Relaxed structures: HgGa2Se2Te2

In HgGa2Se2Te2, every Ga atom was replaced by Al, Sc or In. Each began in the structure of HgGa2Se2Te2, and the atoms and the lattice relaxed within its symmetry.

HgGa2Se2Te2 (C2), relaxed in r2SCAN+rVV10 (our DFT code):
{"group": "C2", "cell": {"a": 8.322, "b": 11.174, "c": 5.947, "beta": 133.32}, "sites": [["Ga", "2a", 0, 0.4895, 0], ["Ga", "2b", 0, 0.2558, 0.5], ["Hg", "2a", 0, 0.9982, 0], ["Se", "4c", 0.23, 0.3587, 0.9952], ["Te", "4c", 0.2131, 0.638, 0.468]]}

HgGa2Se2Te2 (C2), relaxed in LDA (CP2K):
{"group": "C2", "cell": {"a": 8.199, "b": 11.114, "c": 5.857, "beta": 133.32}, "sites": [["Ga", "2a", 0, 0.4919, 0], ["Ga", "2b", 0, 0.2556, 0.5], ["Hg", "2a", 0, 0.9942, 0], ["Se", "4c", 0.2351, 0.3574, 0.0047], ["Te", "4c", 0.2102, 0.6402, 0.4727]]}

HgAl2Se2Te2 (C2), relaxed in r2SCAN+rVV10 (our DFT code):
{"group": "C2", "cell": {"a": 8.352, "b": 11.172, "c": 5.981, "beta": 133.48}, "sites": [["Al", "2a", 0, 0.4853, 0], ["Al", "2b", 0, 0.2577, 0.5], ["Hg", "2a", 0, 0.0025, 0], ["Se", "4c", 0.2267, 0.3591, 0.9882], ["Te", "4c", 0.2135, 0.6366, 0.4622]]}

HgSc2Se2Te2 (C2), relaxed in PBEsol (our DFT code):
{"group": "C2", "cell": {"a": 8.582, "b": 11.886, "c": 5.956, "beta": 133.21}, "sites": [["Hg", "2a", 0, 0.9948, 0], ["Sc", "2a", 0, 0.5216, 0], ["Sc", "2b", 0, 0.2434, 0.5], ["Se", "4c", 0.2463, 0.6373, 0.9906], ["Te", "4c", 0.2376, 0.8643, 0.5313]]}

HgSc2Se2Te2 (C2), relaxed in r2SCAN+rVV10 (our DFT code):
{"group": "C2", "cell": {"a": 8.624, "b": 12.041, "c": 6.015, "beta": 133.18}, "sites": [["Hg", "2a", 0, 0.9946, 0], ["Sc", "2a", 0, 0.5208, 0], ["Sc", "2b", 0, 0.2423, 0.5], ["Se", "4c", 0.2471, 0.6363, 0.995], ["Te", "4c", 0.2405, 0.8664, 0.5287]]}

HgIn2Se2Te2 (C2), relaxed in LDA (CP2K):
{"group": "C2", "cell": {"a": 8.447, "b": 11.729, "c": 6.042, "beta": 134.13}, "sites": [["Hg", "2a", 0, 0.9936, 0], ["In", "2a", 0, 0.492, 0], ["In", "2b", 0, 0.2544, 0.5], ["Se", "4c", 0.2373, 0.8585, 0.9668], ["Te", "4c", 0.2101, 0.64, 0.4955]]}

HgSc2Se2Te2 (C2), held on the lattice of HgGa2Se2Te2, relaxed in HSE06 (our DFT code):
{"group": "C2", "cell": {"a": 8.375, "b": 11.319, "c": 5.991, "beta": 133.21}, "sites": [["Hg", "2a", 0, 0.003, 0], ["Sc", "2a", 0, 0.4826, 0], ["Sc", "2b", 0, 0.2614, 0.5], ["Se", "4c", 0.238, 0.8561, 0.9722], ["Te", "4c", 0.2087, 0.6388, 0.4809]]}

HgSc2Se2Te2 (C2), held on the lattice of HgGa2Se2Te2, relaxed in PBEsol (our DFT code):
{"group": "C2", "cell": {"a": 8.253, "b": 11.19, "c": 5.904, "beta": 133.24}, "sites": [["Hg", "2a", 0, 0.0022, 0], ["Sc", "2a", 0, 0.4815, 0], ["Sc", "2b", 0, 0.2645, 0.5], ["Se", "4c", 0.2293, 0.8528, 0.9567], ["Te", "4c", 0.2043, 0.6415, 0.4786]]}

HgSc2Se2Te2 (C2), held on the lattice of HgGa2Se2Te2, relaxed in r2SCAN (our DFT code):
{"group": "C2", "cell": {"a": 8.389, "b": 11.265, "c": 5.997, "beta": 133.24}, "sites": [["Hg", "2a", 0, 0.0037, 0], ["Sc", "2a", 0, 0.4817, 0], ["Sc", "2b", 0, 0.262, 0.5], ["Se", "4c", 0.2369, 0.8558, 0.9707], ["Te", "4c", 0.2084, 0.639, 0.4793]]}

HgSc2Se2Te2 (C2), held on the lattice of HgGa2Se2Te2, relaxed in r2SCAN+rVV10 (our DFT code):
{"group": "C2", "cell": {"a": 8.322, "b": 11.174, "c": 5.947, "beta": 133.32}, "sites": [["Hg", "2a", 0, 0.0028, 0], ["Sc", "2a", 0, 0.4815, 0], ["Sc", "2b", 0, 0.2635, 0.5], ["Se", "4c", 0.2322, 0.8543, 0.962], ["Te", "4c", 0.2068, 0.6403, 0.4794]]}
